Relaxed structures: Im-3m Li(100) on Pnma Pd3B(110)

4 cells of Li(100) on 1 of Pd3B(110), with [01-1] along [001]; the film is strained by −1.2% and −4.6% in the plane and +6.1% along its normal. The learned potential PET-MAD placed the film on the substrate, for up to three pairs of terminations. DFT then relaxed up to 6 Å on each side of the interface, with the rest of the substrate held and the rest of the film rigid, and the same atoms of each slab alone.

The interface (B12Li28Pd36), relaxed in r2SCAN+rVV10:
76
Lattice="4.8517 0 0 0 9.3727 0 0 0 38.4" pbc="T T F"
Pd 1.761 6.579 7.401
Pd 1.84 0.214 7.517
B 2.479 2.216 7.523
Pd 4.21 8.161 7.517
Pd 4.367 1.649 7.563
Pd 3.203 4.201 8.046
B 4.785 6.343 8.201
B 0.38 0.425 9.123
Pd 1.526 2.327 9.24
Pd 0.728 4.923 9.52
Pd 3.295 6.471 9.68
Pd 0.914 7.854 9.735
Pd 3.265 0.037 9.907
B 2.74 4.458 10.119
Pd 3.963 2.707 10.372
Pd 0.862 0.673 11.305
B 2.134 8.292 11.475
Pd 1.644 3.404 11.786
Pd 3.993 4.926 11.928
Pd 1.579 6.254 11.937
Pd 4.097 7.802 12.102
B 4.537 2.894 12.429
Pd 3.272 1.124 12.561
Pd 1.579 8.466 13.526
B 0.315 6.696 13.658
Pd 0.762 1.774 13.985
Pd 3.272 3.332 14.149
Pd 0.847 4.66 14.159
Pd 3.197 6.214 14.302
B 2.73 1.291 14.638
Pd 4.019 8.901 14.771
Pd 0.884 6.862 15.733
B 2.134 5.067 15.854
Pd 1.651 0.173 16.213
Pd 3.976 1.726 16.353
Pd 1.564 3.059 16.396
Pd 4.102 4.644 16.55
Pd 3.321 7.316 16.927
B 4.523 9.126 16.877
Pd 1.583 5.293 17.979
B 0.316 3.455 18.102
Pd 0.766 7.928 18.462
Pd 3.142 0.097 18.648
Pd 0.704 1.419 18.606
Pd 3.179 3.03 18.699
B 2.715 7.399 18.894
Pd 3.982 5.838 19.29
Pd 0.712 3.718 20.194
Li 1.607 6.038 20.446
Li 4.264 8.185 20.482
Li 2.189 1.661 20.561
Li 3.205 4.017 20.953
Li 1.873 8.51 21.006
Li 4.556 1.53 21.155
Li 4.295 5.974 22.042
Li 1.253 3.769 22.679
Li 4.169 8.586 23.527
Li 1.77 1.088 23.55
Li 1.822 6.427 23.648
Li 3.838 3.485 23.858
Li 4.078 1.36 25.641
Li 1.653 3.703 25.641
Li 4.078 6.046 25.641
Li 1.653 8.389 25.641
Li 1.65 1.362 27.431
Li 4.075 3.706 27.431
Li 1.65 6.049 27.431
Li 4.075 8.392 27.431
Li 4.074 1.367 29.239
Li 1.648 3.71 29.239
Li 4.074 6.053 29.239
Li 1.648 8.396 29.239
Li 1.645 1.369 31.182
Li 4.071 3.712 31.182
Li 1.645 6.055 31.182
Li 4.071 8.398 31.182

The strained slab of Im-3m Li(100) alone (Li28), relaxed in r2SCAN+rVV10:
28
Lattice="4.8517 0 0 0 9.3727 0 0 0 25.6" pbc="T T F"
Li 1.747 1.434 7.251
Li 4.173 3.777 7.251
Li 1.747 6.12 7.251
Li 4.173 8.463 7.251
Li 4.175 1.432 9.134
Li 1.749 3.775 9.134
Li 4.175 6.118 9.134
Li 1.749 8.461 9.134
Li 1.752 1.429 10.966
Li 4.177 3.772 10.966
Li 1.752 6.116 10.966
Li 4.177 8.459 10.966
Li 4.18 1.427 12.799
Li 1.754 3.77 12.799
Li 4.18 6.113 12.799
Li 1.754 8.456 12.799
Li 1.751 1.429 14.589
Li 4.177 3.773 14.589
Li 1.751 6.116 14.589
Li 4.177 8.459 14.589
Li 4.175 1.434 16.397
Li 1.749 3.777 16.397
Li 4.175 6.12 16.397
Li 1.749 8.463 16.397
Li 1.746 1.436 18.34
Li 4.172 3.779 18.34
Li 1.746 6.122 18.34
Li 4.172 8.465 18.34

The interface (B12Li28Pd36), relaxed in r2SCAN+rVV10:
76
Lattice="4.8517 0 0 0 9.3727 0 0 0 38.4" pbc="T T F"
Pd 4.115 5.835 6.993
Pd 0.986 3.805 7.774
B 2.233 2.295 8.192
Pd 1.74 6.585 8.208
Pd 1.718 0.211 8.331
Pd 4.145 8.193 8.408
Pd 4.172 1.657 8.466
B 4.68 6.204 8.905
Pd 3.34 4.216 9.02
B 0.347 0.403 9.966
Pd 1.521 2.269 10.098
Pd 0.799 4.964 10.425
Pd 3.319 6.506 10.556
Pd 0.916 7.838 10.59
Pd 3.241 0.042 10.767
B 2.777 4.495 11.068
Pd 3.975 2.695 11.263
Pd 0.853 0.653 12.182
B 2.121 8.286 12.329
Pd 1.664 3.372 12.643
Pd 4.005 4.93 12.807
Pd 1.579 6.258 12.817
Pd 4.09 7.816 12.981
B 4.537 2.894 13.309
Pd 3.272 1.124 13.44
Pd 1.579 8.466 14.406
B 0.315 6.696 14.537
Pd 0.761 1.781 14.877
Pd 3.272 3.313 15.033
Pd 0.848 4.652 15.04
Pd 3.189 6.203 15.168
B 2.722 1.3 15.532
Pd 4.006 8.912 15.64
Pd 0.842 6.86 16.61
B 2.111 5.105 16.77
Pd 1.654 0.169 17.101
Pd 4.044 1.692 17.3
Pd 1.645 3.09 17.331
Pd 4.118 4.62 17.396
B 4.521 9.027 17.716
Pd 3.25 7.258 17.767
B 0.073 3.207 18.692
Pd 1.681 5.361 18.97
Pd 0.563 7.849 19.333
Pd 3.138 0.002 19.469
Pd 0.807 1.44 19.586
B 2.494 7.327 19.679
Pd 3.205 2.951 19.777
Li 4.067 5.566 19.78
Li 0.895 3.678 20.756
Li 1.546 8.937 21.35
Li 4.012 1.232 21.477
Li 3.961 7.828 21.534
Li 1.558 6.193 21.645
Li 3.582 4.102 22.274
Li 1.617 1.959 22.491
Li 3.925 6.514 24.117
Li 1.314 4.291 24.185
Li 1.503 8.693 24.166
Li 3.972 1.713 24.305
Li 1.48 1.79 26.062
Li 3.905 4.133 26.062
Li 1.48 6.476 26.062
Li 3.905 8.82 26.062
Li 3.903 1.793 27.852
Li 1.477 4.136 27.852
Li 3.903 6.479 27.852
Li 1.477 8.822 27.852
Li 1.475 1.797 29.66
Li 3.901 4.14 29.66
Li 1.475 6.483 29.66
Li 3.901 8.827 29.66
Li 3.898 1.799 31.603
Li 1.472 4.142 31.603
Li 3.898 6.485 31.603
Li 1.472 8.829 31.603

The interface (B12Li28Pd36), relaxed in r2SCAN+rVV10:
76
Lattice="4.8517 0 0 0 9.3727 0 0 0 38.4" pbc="T T F"
Pd 0.986 3.731 7.293
B 2.146 2.156 7.637
Pd 1.616 6.48 7.75
Pd 1.613 0.136 7.864
Pd 4.049 8.049 7.889
Pd 4.102 1.644 7.996
Pd 3.38 4.351 8.416
B 4.583 6.129 8.398
B 0.339 0.459 9.558
Pd 1.556 2.288 9.582
Pd 0.801 4.946 9.944
Pd 3.29 6.507 10.094
Pd 0.877 7.854 10.089
Pd 3.226 0.032 10.249
B 2.784 4.48 10.525
Pd 3.988 2.717 10.733
Pd 0.854 0.675 11.689
B 2.113 8.278 11.819
Pd 1.659 3.393 12.163
Pd 4.005 4.93 12.301
Pd 1.579 6.258 12.311
Pd 4.09 7.816 12.475
B 4.537 2.894 12.802
Pd 3.272 1.124 12.934
Pd 1.579 8.466 13.899
B 0.315 6.696 14.031
Pd 0.762 1.774 14.359
Pd 3.278 3.325 14.522
Pd 0.84 4.66 14.537
Pd 3.19 6.22 14.67
B 2.737 1.317 15.037
Pd 4.003 8.901 15.152
Pd 0.869 6.861 16.116
B 2.104 5.081 16.235
Pd 1.656 0.177 16.59
Pd 4.041 1.713 16.782
Pd 1.621 3.034 16.752
Pd 4.067 4.643 16.891
B 4.534 9.049 17.203
Pd 3.299 7.257 17.336
B 0.232 3.352 18.285
Pd 1.47 5.208 18.394
Pd 0.782 7.91 18.808
Pd 3.153 0.119 18.928
Pd 0.731 1.503 19.169
Pd 3.198 3.151 19.151
B 2.757 7.476 19.316
Pd 3.907 5.848 19.753
Li 0.562 3.709 20.487
Li 1.547 6.129 20.754
Li 4.432 8.462 20.791
Li 2.728 1.562 20.876
Li 2.071 8.492 21.513
Li 2.945 4.058 21.778
Li 0.227 1.551 21.933
Li 4.371 6.261 22.347
Li 2.522 1.565 23.849
Li 0.241 3.859 23.86
Li 2.153 6.401 23.937
Li 4.801 8.725 23.9
Li 0.002 1.63 25.798
Li 2.428 3.973 25.798
Li 0.002 6.316 25.798
Li 2.428 8.66 25.798
Li 2.425 1.633 27.588
Li 4.851 3.976 27.588
Li 2.425 6.319 27.588
Li 4.851 8.662 27.588
Li 4.849 1.637 29.396
Li 2.424 3.98 29.396
Li 4.849 6.323 29.396
Li 2.424 8.666 29.396
Li 2.42 1.639 31.339
Li 4.846 3.982 31.339
Li 2.42 6.325 31.339
Li 4.846 8.668 31.339
